Relaxed point defects in Zn2SnO4 (Imma)

Each is one defect in a periodic cell, named by the atoms that it adds and removes. Nearby atoms may have rearranged, and its site needn't be the most stable one. Unless it was free, the lattice is the bulk crystal's, which may come from another functional.

One interstitial Mg atom (MgO48Sn12Zn24, charge +2), loosely relaxed in r2SCAN:
85
Lattice="5.9956 0 -8.6742 5.9956 0 8.6742 2.9978 -9.3523 4.3371" pbc="T T T"
Zn 7.493 -4.685 -6.486
Zn 5.988 -1.644 -5.515
O 7.584 -4.682 -4.303
Sn 8.978 -3.11 -4.297
O 7.566 -1.554 -4.293
O 4.423 -1.549 -4.272
Sn 3.031 -0.013 -4.273
Sn 8.961 -0.019 -4.292
Zn 5.998 -4.602 -3.07
Zn 6.904 -7.77 -2.665
O 9.016 -9.311 -2.295
O 8.973 -6.285 -2.295
O 8.984 -2.989 -2.265
O 8.965 -0.104 -2.262
O 3.034 -0.103 -2.245
Zn 4.507 -1.565 -2.067
Zn 7.49 -1.56 -2.085
Zn 10.489 -1.559 -2.148
O 5.932 -6.285 -1.973
O 6.01 -3.001 -1.955
O 6.003 -0.123 -1.897
Zn 8.981 -4.597 -1.174
Zn 8.976 -7.801 -1.131
Sn 11.958 -6.224 0.041
O 10.567 -4.686 0.039
Sn 11.977 -3.125 0.037
O 1.4 -1.563 0.037
O 10.583 -1.555 0.034
O 7.478 -7.789 0.132
O 10.503 -7.797 0.112
Sn 6.022 -6.215 0.068
O 4.614 -4.676 0.078
O 7.418 -4.684 0.069
Sn 6.014 -3.121 0.081
O 4.615 -1.569 0.085
O 7.408 -1.566 0.085
Sn 6.008 -0.017 0.127
Zn 3.008 -1.627 1.245
Zn 8.999 -1.622 1.271
Mg 8.993 -7.792 1.523
O 6.029 -6.127 2.095
O 11.962 -6.135 2.07
O 11.983 -3.254 2.07
O 6.007 -3.236 2.118
Zn 4.505 -4.666 2.217
Zn 10.486 -4.675 2.246
O 2.999 -6.123 2.31
Zn 7.504 -4.662 2.268
O 2.985 -3.241 2.348
O 8.998 -6.107 2.438
O 9.008 -3.228 2.38
Zn 6.08 -7.791 3.102
Zn 11.908 -7.793 3.086
Zn 6 -1.604 3.222
O 4.376 -7.795 4.255
O 13.603 -7.796 4.255
Sn 2.996 -6.205 4.332
O 4.394 -4.677 4.381
O 7.61 -4.663 4.422
O 10.406 -4.665 4.418
Sn 9.012 -3.114 4.417
O 4.375 -1.556 4.391
O 7.618 -1.552 4.411
O 7.594 -7.794 4.456
O 10.414 -7.792 4.461
Sn 9.004 -6.214 4.464
Zn 6.006 -4.616 5.585
Zn 5.047 -7.807 6.024
O 9 -9.274 6.497
O 8.992 -6.313 6.497
O 9.009 -2.996 6.454
Zn 7.507 -1.565 6.551
O 5.996 -0.116 6.646
O 6.054 -9.293 6.68
O 11.949 -9.281 6.697
Zn 7.616 -7.797 6.679
Zn 10.36 -7.792 6.702
O 6.037 -6.305 6.676
O 5.986 -2.997 6.683
Zn 8.997 -4.629 7.558
O 7.344 -7.797 8.73
O 10.646 -7.793 8.741
O 7.37 -4.684 8.724
Sn 5.994 -0.036 8.671
Zn 8.993 -7.794 9.943

One interstitial P atom (O48PSn12Zn24, charge -3), loosely relaxed in r2SCAN:
85
Lattice="5.9956 0 -8.6742 5.9956 0 8.6742 2.9978 -9.3523 4.3371" pbc="T T T"
Zn 5.926 -1.46 -5.555
O 7.579 -4.631 -4.386
O 7.57 -1.528 -4.38
Sn 8.985 -9.279 -4.339
Sn 8.974 -6.188 -4.348
O 4.463 -1.363 -4.261
Zn 5.956 -4.765 -3.173
O 8.971 -3.014 -2.355
O 9.063 -9.171 -2.298
O 9.01 -6.266 -2.303
O 8.971 -0.111 -2.348
Zn 7.445 -1.66 -2.239
O 2.973 -0.003 -2.249
Zn 7.577 -7.726 -2.099
O 5.906 -3.149 -2.144
Zn 4.396 -1.546 -2.137
Zn 10.425 -1.478 -2.139
O 5.975 -0.313 -2.095
O 6.074 -6.306 -1.932
Zn 8.928 -4.624 -1.221
O 7.339 -1.753 -0.178
O 10.614 -7.81 -0.105
Sn 5.895 -3.157 -0.105
O 4.579 -1.582 -0.061
Sn 6.116 -0.05 -0.053
Sn 5.995 -9.278 0.043
O 4.553 -4.728 0.006
O 10.561 -4.571 -0.025
O 1.388 -1.47 0.013
O 10.577 -1.455 0
O 7.451 -7.724 0.069
Sn 6.028 -6.22 0.086
O 7.394 -4.643 0.058
Zn 9.046 -8.128 1.067
Zn 8.821 -1.145 1.062
Zn 3.041 -1.525 1.163
O 12.268 -6.241 1.914
Zn 10.114 -4.121 1.884
O 5.744 -3.129 1.933
O 11.891 -3.131 2.036
O 6.131 -6.024 2.111
Zn 4.415 -4.632 2.121
O 8.718 -2.815 2.133
O 6.156 -0.049 2.054
Zn 13.381 -4.657 2.192
O 2.874 -3.193 2.237
O 3.062 -6.097 2.293
Zn 7.322 -4.271 2.255
O 9.765 -7.196 2.58
Zn 11.941 -7.759 3.142
Zn 6.033 -7.749 3.172
Zn 6.12 -1.645 3.211
P 9.833 -5.808 3.304
O 11.077 -5.944 4.25
O 7.138 -3.918 4.227
O 4.317 -4.617 4.282
Sn 2.954 -3.068 4.269
O 4.399 -1.568 4.318
O 4.404 -7.731 4.354
O 13.622 -7.727 4.36
Sn 9.129 -3.147 4.401
O 7.659 -1.436 4.433
O 7.55 -8.16 4.461
O 10.907 -8.598 4.566
Sn 7.78 -6.025 4.701
Zn 5.758 -4.462 5.598
Zn 10.621 -7.662 6.297
Zn 4.597 -7.747 6.443
O 8.944 -6.383 6.452
Zn 7.463 -1.482 6.471
O 6.037 -9.256 6.627
Zn 7.736 -8.085 6.637
O 8.895 -2.921 6.552
O 5.969 -0.026 6.635
O 12.141 -9.11 6.747
O 5.924 -6.203 6.661
O 5.898 -2.867 6.674
Zn 8.969 -4.661 7.448
O 7.424 -7.815 8.609
Sn 6.008 -9.348 8.661
O 10.608 -7.717 8.732
Sn 5.99 -6.193 8.658
O 7.359 -4.584 8.658
Sn 6.014 -3.018 8.675
Zn 8.979 -7.734 9.883

One interstitial P atom (O48PSn12Zn24, charge -1), loosely relaxed in r2SCAN:
85
Lattice="5.9956 0 -8.6742 5.9956 0 8.6742 2.9978 -9.3523 4.3371" pbc="T T T"
Zn 7.485 -4.686 -6.471
Zn 5.996 -1.545 -5.553
O 7.603 -4.668 -4.359
Sn 8.937 -3.066 -4.266
O 4.414 -1.524 -4.336
O 7.576 -1.504 -4.31
Zn 5.996 -4.665 -3.184
O 8.976 -9.27 -2.293
O 8.991 -6.347 -2.305
O 2.987 -0.232 -2.317
O 9.011 -0.054 -2.286
Zn 7.5 -7.791 -2.23
O 8.929 -2.926 -2.217
Zn 4.533 -1.534 -2.182
Zn 7.495 -1.471 -2.163
Zn 10.487 -1.541 -2.156
Zn 10.465 -7.807 -2.131
O 5.998 -6.314 -2.118
O 6.008 -3.003 -2.088
O 5.992 -0.065 -2.039
Zn 9.024 -4.663 -1.273
O 7.435 -7.821 -0.145
Sn 5.995 -6.246 -0.109
Sn 5.991 -3.087 -0.07
O 7.426 -1.529 -0.058
O 10.593 -7.785 -0.001
Sn 11.993 -6.225 0.016
O 4.609 -4.68 -0.003
O 7.38 -4.678 -0.02
O 10.592 -4.659 0.009
Sn 11.997 -3.106 0.035
O 10.578 -1.558 0.006
O 1.395 -1.544 0.02
O 4.586 -1.515 -0.047
Sn 11.944 -0.001 0.005
Zn 8.956 -7.77 1.189
Zn 3.01 -1.519 1.22
Zn 8.981 -1.532 1.217
O 5.957 -6.94 1.76
O 6.004 -2.936 1.916
O 11.995 -6.113 2.04
Zn 4.421 -4.434 2.079
Zn 7.575 -4.444 2.058
O 11.996 -3.22 2.065
Zn 10.508 -4.685 2.197
O 2.953 -6.123 2.286
O 9.047 -6.126 2.267
O 2.959 -3.157 2.34
O 9.037 -3.171 2.325
P 6.001 -5.747 2.946
Zn 11.997 -7.749 3.137
Zn 6.001 -1.465 3.167
Zn 5.999 -8.2 3.366
O 10.374 -7.74 4.317
O 13.611 -7.75 4.331
Sn 3.12 -6.201 4.315
Sn 8.867 -6.193 4.297
O 10.39 -4.674 4.306
O 7.609 -1.542 4.35
Sn 9.042 -9.346 4.357
O 4.37 -7.891 4.42
O 7.623 -7.884 4.411
Sn 9.045 -3.079 4.397
O 4.385 -1.528 4.376
O 4.28 -4.53 4.692
O 7.69 -4.53 4.663
Zn 5.993 -4.673 5.657
O 9.012 -9.214 6.388
Zn 10.495 -7.766 6.43
O 8.996 -6.334 6.351
O 9.07 -2.983 6.447
Zn 7.526 -7.781 6.545
Zn 7.49 -1.599 6.512
O 11.988 -9.237 6.6
O 6.005 -0.094 6.636
O 6.004 -9.234 6.653
O 5.995 -6.358 6.675
O 5.989 -2.974 6.687
Zn 8.969 -4.682 7.411
O 10.544 -7.82 8.515
Sn 6.012 -9.319 8.69
Sn 11.981 -9.323 8.658
O 7.413 -7.776 8.683
O 7.4 -4.661 8.689
Zn 9.054 -7.777 9.886

One interstitial P atom (O48PSn12Zn24, charge +1), loosely relaxed in r2SCAN:
85
Lattice="5.9956 0 -8.6742 5.9956 0 8.6742 2.9978 -9.3523 4.3371" pbc="T T T"
O 5.37 -0.149 -6.603
Zn 6.024 -1.834 -5.389
O 7.621 -4.69 -4.338
O 7.609 -1.569 -4.307
O 4.507 -1.75 -4.15
Zn 5.979 -4.578 -3.136
O 9.109 -6.297 -2.335
O 9.01 -3.023 -2.296
O 9.005 -0.109 -2.297
Zn 7.499 -1.554 -2.161
O 3.03 -0.106 -2.186
Zn 7.483 -7.263 -2.124
Zn 4.512 -1.616 -2.083
O 6.025 -3.003 -1.992
O 5.994 -0.116 -2.02
O 5.916 -6.11 -1.924
Zn 9.018 -4.645 -1.186
O 10.626 -1.642 -0.194
Sn 11.934 -0.009 -0.08
Sn 11.985 -9.346 0.015
O 10.586 -7.788 -0.049
O 7.45 -7.649 0.005
O 10.615 -4.681 0.007
Sn 5.994 -3.117 0.032
O 7.41 -1.598 -0.032
O 4.618 -1.543 0.046
Sn 5.978 -6.19 0.107
O 4.582 -4.644 0.087
O 7.42 -4.649 0.056
O 1.363 -1.506 0.072
Sn 6.108 -9.327 0.177
Zn 9.006 -2.132 0.935
Zn 3.01 -1.546 1.24
Zn 9.031 -7.799 1.256
O 12.014 -6.164 2.042
O 11.99 -3.281 2.023
O 5.969 -6.141 2.133
O 6.022 -3.202 2.07
O 3.061 -6.107 2.244
Zn 10.509 -4.781 2.202
Zn 1.518 -4.7 2.172
Zn 7.465 -4.735 2.236
Zn 4.505 -4.596 2.187
P 9.732 -0.435 2.189
O 8.967 -6.178 2.321
O 8.992 -3.444 2.346
O 2.98 -3.2 2.319
Zn 6.018 -7.799 3.213
Zn 11.977 -7.815 3.158
Zn 6.052 -1.549 3.154
O 13.705 -7.73 4.196
O 10.332 -7.756 4.266
Sn 3.074 -6.219 4.264
O 4.435 -4.666 4.328
O 4.4 -1.55 4.328
Sn 9.034 -9.347 4.356
O 4.389 -7.864 4.447
O 7.581 -7.82 4.424
Sn 8.966 -6.245 4.352
O 7.59 -4.694 4.373
O 10.393 -4.717 4.359
Sn 9.001 -3.155 4.383
Sn 3.016 -3.124 4.351
O 7.65 -1.567 4.376
Zn 6.021 -4.67 5.575
O 12.082 -8.554 5.857
O 9.075 -9.238 6.402
O 8.975 -6.326 6.4
O 8.983 -3.03 6.439
Zn 4.548 -1.584 6.422
Zn 7.525 -7.822 6.535
Zn 4.615 -7.68 6.481
Zn 7.511 -1.583 6.508
O 5.92 -9.235 6.649
Zn 10.439 -7.658 6.581
O 6.053 -3.03 6.623
O 6.049 -0.11 6.576
O 6.057 -6.313 6.655
Zn 9.018 -4.684 7.485
O 7.41 -7.809 8.657
O 10.646 -7.801 8.667
Sn 6.023 -6.24 8.69
O 7.425 -4.691 8.706
Sn 6.049 -3.143 8.658
Zn 9.012 -7.788 9.87

One interstitial P atom (O48PSn12Zn24, charge +3), loosely relaxed in r2SCAN:
85
Lattice="5.9956 0 -8.6742 5.9956 0 8.6742 2.9978 -9.3523 4.3371" pbc="T T T"
Zn 5.968 -2.143 -5.118
O 7.604 -4.644 -4.336
O 7.59 -1.576 -4.295
Sn 3.007 -0.009 -4.198
O 4.328 -1.627 -4.063
Zn 5.986 -4.674 -3.124
O 8.836 -9.011 -2.479
O 9.08 -6.23 -2.331
O 9.023 -2.966 -2.303
O 9.011 -0.115 -2.316
Zn 7.522 -7.413 -2.231
Zn 7.48 -1.551 -2.184
O 2.927 -0.076 -2.188
O 5.968 -3.022 -2.062
O 5.932 -6.348 -2.041
Zn 4.426 -1.567 -2.037
O 5.972 -0.099 -2.03
Zn 9.016 -4.591 -1.199
O 7.385 -7.826 -0.068
O 10.548 -7.77 -0.056
O 7.342 -1.572 -0.091
Sn 11.944 -9.314 -0.021
Sn 6.002 -6.24 0.017
Sn 11.966 -6.217 -0.001
O 4.587 -4.713 0.016
O 7.387 -4.676 -0.011
O 10.59 -4.609 0.038
Sn 5.936 -3.147 -0.04
O 1.317 -1.463 0.039
O 4.586 -1.548 0.026
O 10.636 -1.373 0.478
Zn 8.993 -7.806 1.216
Zn 2.989 -1.532 1.243
Zn 8.543 -1.926 1.256
O 11.994 -6.19 2.022
O 6.003 -6.123 2.032
O 6.071 -3.19 2.001
P 10.825 -0.867 2.036
O 12.068 -3.421 2.083
Zn 10.508 -4.774 2.2
Zn 7.488 -4.715 2.194
Zn 4.531 -4.622 2.16
O 8.979 -6.159 2.317
O 3.065 -6.133 2.262
O 3.013 -3.207 2.283
O 9.38 -0.201 2.289
O 9.031 -3.302 2.396
Zn 11.973 -7.813 3.109
Zn 6.079 -7.73 3.137
Zn 5.98 -1.547 3.112
Sn 3.115 -9.158 4.083
Sn 8.985 -9.329 4.334
O 4.466 -7.69 4.343
O 13.636 -7.707 4.267
Sn 3.052 -6.135 4.297
O 4.447 -4.607 4.304
Sn 3.019 -3.096 4.32
O 4.375 -1.512 4.286
O 7.605 -1.536 4.33
O 7.598 -7.789 4.394
O 10.416 -7.794 4.39
Sn 8.989 -6.238 4.352
O 7.563 -4.687 4.356
O 10.38 -4.672 4.364
Sn 8.937 -3.16 4.444
Zn 5.99 -4.616 5.597
Zn 4.507 -1.54 6.347
O 9.09 -9.25 6.374
O 8.956 -6.321 6.386
Zn 7.484 -7.786 6.508
Zn 4.58 -7.657 6.467
Zn 10.397 -7.699 6.531
O 8.899 -3.036 6.475
Zn 7.482 -1.597 6.52
O 5.973 -0.102 6.477
O 5.928 -9.203 6.614
O 6.02 -6.264 6.645
O 5.922 -2.927 6.733
Zn 8.976 -4.707 7.493
O 7.374 -7.781 8.617
O 10.626 -7.843 8.59
O 7.402 -4.687 8.69
Sn 6.063 -3.131 8.748
Zn 8.972 -7.728 9.773
Zn 7.562 -4.771 10.811

One interstitial P atom (O48PSn12Zn24, charge +5), loosely relaxed in r2SCAN:
85
Lattice="5.9956 0 -8.6742 5.9956 0 8.6742 2.9978 -9.3523 4.3371" pbc="T T T"
Zn 6.02 -1.454 -5.545
O 7.542 -4.676 -4.395
O 4.383 -1.628 -4.39
O 7.589 -1.563 -4.344
Zn 6.125 -4.673 -2.877
O 8.996 -6.355 -2.375
O 8.996 -3 -2.375
O 8.988 -9.211 -2.309
O 3.003 -0.165 -2.323
O 8.989 -0.143 -2.309
Zn 7.502 -7.805 -2.177
Zn 7.502 -1.548 -2.179
Zn 4.49 -1.578 -2.122
O 5.983 -0.143 -2.034
O 6.074 -6.327 -1.931
O 6.074 -3.023 -1.928
Zn 9.011 -4.678 -1.573
O 7.404 -7.829 0.017
O 10.583 -7.808 0.014
O 4.727 -4.677 -0.03
O 1.398 -1.541 0.004
O 4.599 -1.519 0.009
O 7.404 -1.525 0.016
O 10.582 -1.548 0.016
Sn 6.003 -6.327 0.084
Sn 11.984 -6.313 0.079
Sn 6.003 -3.024 0.085
Sn 11.985 -3.04 0.08
O 10.222 -4.677 0.246
O 7.759 -4.677 0.251
Zn 8.999 -8.002 1.116
Zn 8.997 -1.352 1.115
P 8.992 -4.676 1.248
Zn 2.993 -1.463 1.193
Zn 1.728 -4.68 1.889
Zn 4.271 -4.681 1.897
O 5.926 -6.208 2.081
O 12.065 -6.199 2.077
O 8.995 -5.944 2.114
O 8.996 -3.406 2.113
O 12.066 -3.159 2.078
O 5.929 -3.149 2.082
O 2.997 -6.168 2.224
O 2.999 -3.19 2.223
Zn 5.964 -7.92 3.132
Zn 12.016 -7.901 3.131
Zn 6.39 -4.68 3.101
Zn 11.613 -4.68 3.115
Zn 5.966 -1.435 3.129
Sn 3.004 -9.331 4.325
Sn 8.985 -9.308 4.326
O 4.398 -7.786 4.328
O 13.587 -7.792 4.332
O 7.607 -7.717 4.275
O 10.376 -7.725 4.282
Sn 2.998 -6.256 4.261
O 4.451 -4.677 4.272
Sn 2.998 -3.095 4.26
O 4.401 -1.569 4.328
O 7.604 -1.636 4.276
Sn 3.005 -0.028 4.326
Sn 8.985 -0.049 4.327
Sn 8.997 -6.23 4.395
Sn 8.996 -3.121 4.397
O 7.631 -4.676 4.49
O 10.365 -4.675 4.5
Zn 5.877 -4.676 5.782
O 8.998 -9.187 6.352
O 8.992 -6.345 6.423
O 8.994 -3.006 6.424
Zn 4.502 -7.813 6.483
Zn 7.492 -7.779 6.539
Zn 7.493 -1.575 6.54
Zn 4.501 -1.544 6.485
O 6.01 -9.205 6.633
O 11.978 -9.21 6.641
Zn 10.484 -7.774 6.552
O 6.009 -0.15 6.631
O 5.915 -6.321 6.737
O 5.916 -3.033 6.739
Zn 8.991 -4.675 7.422
O 7.269 -4.677 8.64
O 7.391 -7.814 8.678
O 10.596 -7.834 8.682
Zn 8.987 -7.892 9.865

One interstitial P atom (O48PSn12Zn24, charge -2, atomic moments summing to 0.7 μB), loosely relaxed in r2SCAN:
85
Lattice="5.9956 0 -8.6742 5.9956 0 8.6742 2.9978 -9.3523 4.3371" pbc="T T T"
Zn 7.486 -4.686 -6.471
Zn 5.996 -1.543 -5.552
O 7.602 -4.669 -4.361
Sn 8.933 -3.069 -4.267
O 4.416 -1.522 -4.337
O 7.574 -1.501 -4.309
Zn 5.997 -4.664 -3.185
O 8.977 -9.269 -2.292
O 8.992 -6.348 -2.302
O 2.986 -0.242 -2.317
O 9.011 -0.052 -2.28
Zn 7.497 -7.788 -2.231
O 8.927 -2.922 -2.215
Zn 4.536 -1.535 -2.186
Zn 7.492 -1.47 -2.165
Zn 10.485 -1.542 -2.153
Zn 10.463 -7.807 -2.128
O 5.998 -6.316 -2.124
O 6.009 -2.998 -2.097
O 5.991 -0.061 -2.043
Zn 9.024 -4.663 -1.273
O 7.44 -7.82 -0.148
Sn 5.996 -6.248 -0.105
Sn 5.992 -3.083 -0.071
O 7.43 -1.528 -0.059
O 10.591 -7.782 -0.002
Sn 11.992 -6.225 0.018
O 4.607 -4.678 -0.008
O 7.385 -4.676 -0.026
O 10.591 -4.658 0.011
Sn 11.997 -3.103 0.037
O 10.574 -1.562 0.005
O 1.397 -1.544 0.019
O 4.586 -1.51 -0.048
Sn 11.942 -0.007 0.002
Zn 8.954 -7.768 1.186
Zn 3.013 -1.519 1.216
Zn 8.98 -1.534 1.215
O 5.959 -6.96 1.768
O 6.004 -2.93 1.921
O 11.995 -6.113 2.045
Zn 7.581 -4.45 2.05
Zn 4.421 -4.435 2.069
O 11.997 -3.219 2.07
Zn 10.511 -4.684 2.2
O 2.942 -6.128 2.281
O 9.058 -6.128 2.266
O 2.96 -3.157 2.337
O 9.038 -3.172 2.323
P 5.998 -5.74 2.934
Zn 11.998 -7.747 3.145
Zn 5.998 -1.463 3.17
Zn 5.998 -8.212 3.368
O 13.614 -7.75 4.334
O 10.374 -7.739 4.32
Sn 3.125 -6.195 4.313
Sn 8.864 -6.192 4.297
O 10.388 -4.675 4.306
Sn 9.044 -9.345 4.356
O 4.371 -7.892 4.421
O 7.62 -7.883 4.415
Sn 9.048 -3.078 4.397
O 4.385 -1.529 4.38
O 7.607 -1.545 4.351
O 4.278 -4.526 4.711
O 7.693 -4.528 4.679
Zn 5.994 -4.675 5.654
O 9.011 -9.211 6.39
Zn 10.496 -7.763 6.43
O 8.994 -6.335 6.356
Zn 7.525 -7.781 6.546
O 9.071 -2.984 6.45
Zn 7.489 -1.602 6.511
O 11.987 -9.238 6.595
O 6.005 -0.095 6.631
O 6.004 -9.234 6.65
O 5.994 -6.359 6.672
O 5.989 -2.975 6.684
Zn 8.971 -4.683 7.414
O 10.539 -7.821 8.514
Sn 6.011 -9.316 8.692
Sn 11.981 -9.32 8.656
O 7.413 -7.773 8.682
O 7.399 -4.662 8.691
Zn 9.055 -7.778 9.882

One interstitial P atom (O48PSn12Zn24, atomic moments summing to 0.6 μB), loosely relaxed in r2SCAN:
85
Lattice="5.9956 0 -8.6742 5.9956 0 8.6742 2.9978 -9.3523 4.3371" pbc="T T T"
P 5.968 -0.535 -6.538
Zn 5.993 -2.262 -5.148
O 7.573 -4.627 -4.382
O 4.368 -1.62 -4.214
O 7.614 -1.618 -4.223
Zn 5.992 -4.655 -3.108
O 8.983 -6.189 -2.401
Zn 7.402 -7.564 -2.26
O 9.008 -3.025 -2.305
O 2.968 -0.105 -2.288
O 9.024 -0.12 -2.305
Zn 4.457 -1.562 -2.118
Zn 7.532 -1.554 -2.122
O 5.94 -6.275 -2.009
O 5.999 -3 -2.035
O 5.997 -0.108 -2.04
O 8.964 -8.545 -1.42
Zn 8.992 -4.638 -1.207
O 1.435 -1.656 -0.147
O 10.553 -1.656 -0.144
Sn 6.028 -9.33 0.009
Sn 11.961 -9.344 -0.008
Sn 5.944 -6.201 0.045
O 7.385 -4.663 0.013
O 10.603 -4.721 -0.037
O 4.581 -4.634 0.014
Sn 6.007 -3.092 0.004
O 4.593 -1.545 -0.001
O 7.41 -1.539 0.004
O 10.685 -7.741 0.132
O 7.289 -7.713 0.17
Zn 8.995 -7.809 1.186
Zn 2.935 -1.536 1.189
Zn 9.061 -1.54 1.208
O 12.043 -6.166 2.048
O 11.978 -3.449 1.982
O 6.01 -3.188 2.037
O 5.957 -6.071 2.079
Zn 10.458 -4.763 2.108
O 3.016 -6.121 2.236
Zn 7.496 -4.665 2.156
Zn 4.501 -4.606 2.158
O 8.985 -6.137 2.299
O 2.986 -3.187 2.296
O 9.005 -3.21 2.289
Zn 6.015 -7.77 3.086
Zn 11.969 -7.811 3.084
Zn 5.997 -1.53 3.109
Sn 8.995 -9.342 4.323
O 7.594 -7.784 4.341
O 10.403 -7.791 4.349
O 4.399 -7.74 4.318
O 13.58 -7.745 4.317
Sn 2.988 -6.197 4.259
Sn 9.009 -6.233 4.332
O 4.413 -4.661 4.279
O 7.591 -4.692 4.303
O 10.404 -4.658 4.317
Sn 3.037 -3.118 4.341
Sn 8.954 -3.132 4.326
O 4.391 -1.535 4.311
O 7.606 -1.534 4.314
Zn 6 -4.677 5.515
O 8.991 -9.238 6.36
Zn 4.561 -7.579 6.428
O 9.002 -6.337 6.362
O 8.982 -3.051 6.36
Zn 7.503 -1.606 6.448
Zn 7.501 -7.801 6.495
Zn 10.474 -7.799 6.517
Zn 4.497 -1.595 6.452
O 5.997 -0.099 6.502
O 5.924 -9.209 6.624
O 12.046 -9.198 6.64
O 6.045 -6.302 6.632
O 5.996 -3.034 6.565
Zn 8.997 -4.681 7.437
O 7.42 -7.814 8.61
O 10.581 -7.785 8.629
O 7.417 -4.69 8.645
Sn 5.989 -3.154 8.614
Sn 6.051 -6.24 8.691
Zn 8.997 -7.769 9.808
Zn 7.541 -4.707 10.785
Sn 9 -9.333 12.81

One interstitial P atom (O48PSn12Zn24, charge +2, atomic moments summing to 0.8 μB), loosely relaxed in r2SCAN:
85
Lattice="5.9956 0 -8.6742 5.9956 0 8.6742 2.9978 -9.3523 4.3371" pbc="T T T"
O 5.428 -0.177 -6.605
Zn 6.059 -1.858 -5.351
O 7.626 -4.685 -4.33
O 7.623 -1.568 -4.286
O 4.482 -1.668 -4.156
Zn 5.984 -4.593 -3.136
O 9.111 -6.302 -2.327
O 9.016 -3.016 -2.281
O 9.011 -0.104 -2.294
Zn 7.481 -7.27 -2.177
Zn 7.498 -1.55 -2.162
Zn 4.511 -1.609 -2.059
O 3.016 -0.111 -2.147
O 5.901 -6.163 -1.955
O 6.013 -3.007 -2.003
O 5.992 -0.108 -2.016
Zn 9.021 -4.651 -1.195
O 10.606 -1.611 -0.147
Sn 11.992 -9.338 0.015
O 10.584 -7.782 -0.047
O 7.412 -7.736 -0.037
O 7.414 -4.664 0.041
O 10.607 -4.663 0.02
Sn 5.978 -3.127 0.024
O 7.397 -1.599 -0.038
O 4.62 -1.541 0.049
Sn 5.973 -6.197 0.08
O 4.576 -4.659 0.072
O 1.362 -1.505 0.07
Sn 6.075 -9.34 0.216
Zn 8.972 -2.209 0.851
Zn 9.032 -7.803 1.244
Zn 3.013 -1.544 1.247
O 12.019 -6.155 2.044
O 11.98 -3.274 2.04
O 5.974 -6.155 2.103
O 6.027 -3.208 2.063
Zn 10.512 -4.778 2.202
Zn 1.523 -4.694 2.175
Zn 7.46 -4.735 2.229
Zn 4.504 -4.604 2.182
P 9.842 -0.51 2.188
O 8.968 -6.172 2.314
O 3.057 -6.118 2.253
O 8.994 -3.403 2.333
O 2.982 -3.2 2.325
Zn 11.986 -7.805 3.143
Zn 6.033 -1.546 3.14
Zn 6.024 -7.781 3.223
O 10.36 -7.752 4.3
O 13.69 -7.737 4.259
Sn 3.075 -6.21 4.272
O 4.443 -4.665 4.327
O 10.396 -4.687 4.347
O 4.406 -1.543 4.333
O 7.669 -1.53 4.345
Sn 9.031 -9.337 4.357
O 4.393 -7.849 4.442
O 7.59 -7.805 4.419
Sn 8.976 -6.234 4.351
O 7.593 -4.676 4.358
Sn 3.032 -3.121 4.36
Sn 8.999 -3.143 4.377
Zn 6.025 -4.658 5.577
O 12.075 -8.669 5.951
O 9.065 -9.234 6.4
O 8.965 -6.308 6.394
O 8.985 -3.016 6.423
Zn 4.54 -1.573 6.433
Zn 7.515 -7.808 6.529
Zn 4.622 -7.673 6.484
Zn 7.508 -1.598 6.526
O 5.917 -9.23 6.648
Zn 10.408 -7.663 6.568
O 6.039 -3.013 6.638
O 6.048 -0.108 6.567
O 6.055 -6.296 6.658
Zn 9.002 -4.673 7.48
O 7.41 -7.797 8.651
O 10.651 -7.833 8.652
Sn 6.02 -6.23 8.69
O 7.42 -4.675 8.712
Sn 6.043 -3.131 8.674
Zn 8.998 -7.782 9.862
Sn 8.966 -9.345 12.911

One interstitial P atom (O48PSn12Zn24, charge +4, atomic moments summing to 0.7 μB), loosely relaxed in r2SCAN:
85
Lattice="5.9956 0 -8.6742 5.9956 0 8.6742 2.9978 -9.3523 4.3371" pbc="T T T"
Zn 6.015 -1.454 -5.54
O 7.55 -4.676 -4.399
O 4.385 -1.618 -4.382
O 7.589 -1.56 -4.345
Zn 6.125 -4.674 -2.885
O 8.997 -6.359 -2.374
O 8.997 -2.997 -2.373
O 8.988 -9.211 -2.307
O 3.003 -0.162 -2.314
O 8.989 -0.143 -2.307
Zn 7.5 -7.806 -2.178
Zn 7.5 -1.548 -2.18
Zn 4.492 -1.576 -2.122
O 5.985 -0.14 -2.033
O 6.072 -6.332 -1.941
O 6.073 -3.019 -1.938
Zn 9.007 -4.679 -1.576
O 7.406 -7.829 0.015
O 10.582 -7.812 0.011
O 4.717 -4.677 -0.032
O 1.396 -1.538 0.004
O 4.602 -1.521 0.009
O 7.405 -1.526 0.014
O 10.581 -1.543 0.013
Sn 6.003 -6.324 0.079
Sn 11.984 -6.317 0.074
Sn 6.002 -3.03 0.081
Sn 11.984 -3.037 0.075
O 7.76 -4.678 0.238
O 10.229 -4.678 0.236
Zn 8.999 -7.992 1.12
Zn 8.998 -1.362 1.12
P 8.994 -4.677 1.236
Zn 2.995 -1.466 1.187
Zn 1.725 -4.678 1.895
Zn 4.276 -4.679 1.9
O 5.926 -6.208 2.083
O 12.063 -6.198 2.08
O 8.996 -5.949 2.098
O 8.996 -3.404 2.098
O 12.064 -3.156 2.08
O 5.929 -3.149 2.084
O 2.998 -6.169 2.22
O 2.999 -3.187 2.22
Zn 5.97 -7.916 3.135
Zn 12.014 -7.9 3.133
Zn 6.399 -4.68 3.101
Zn 11.602 -4.676 3.114
Zn 5.97 -1.439 3.134
Sn 3.003 -9.331 4.325
Sn 8.987 -9.309 4.333
O 4.399 -7.789 4.327
O 13.586 -7.794 4.331
O 7.603 -7.728 4.286
O 10.382 -7.735 4.29
Sn 2.998 -6.26 4.259
O 4.445 -4.677 4.269
Sn 2.998 -3.094 4.259
O 4.4 -1.566 4.329
O 7.602 -1.626 4.287
Sn 3.004 -0.026 4.325
Sn 8.986 -0.044 4.332
Sn 8.996 -6.234 4.407
Sn 8.995 -3.118 4.407
O 7.622 -4.677 4.506
O 10.372 -4.675 4.514
Zn 5.881 -4.677 5.775
O 8.998 -9.192 6.36
O 8.99 -6.351 6.436
O 8.992 -3.001 6.436
Zn 4.503 -7.814 6.482
Zn 7.492 -7.782 6.539
Zn 7.492 -1.573 6.54
Zn 4.502 -1.543 6.484
O 6.008 -9.209 6.63
O 11.978 -9.213 6.641
Zn 10.484 -7.776 6.551
O 6.008 -0.147 6.629
O 5.916 -6.326 6.73
O 5.917 -3.029 6.731
Zn 8.989 -4.676 7.427
O 7.274 -4.677 8.641
O 7.391 -7.817 8.678
O 10.596 -7.832 8.682
Zn 8.989 -7.889 9.86
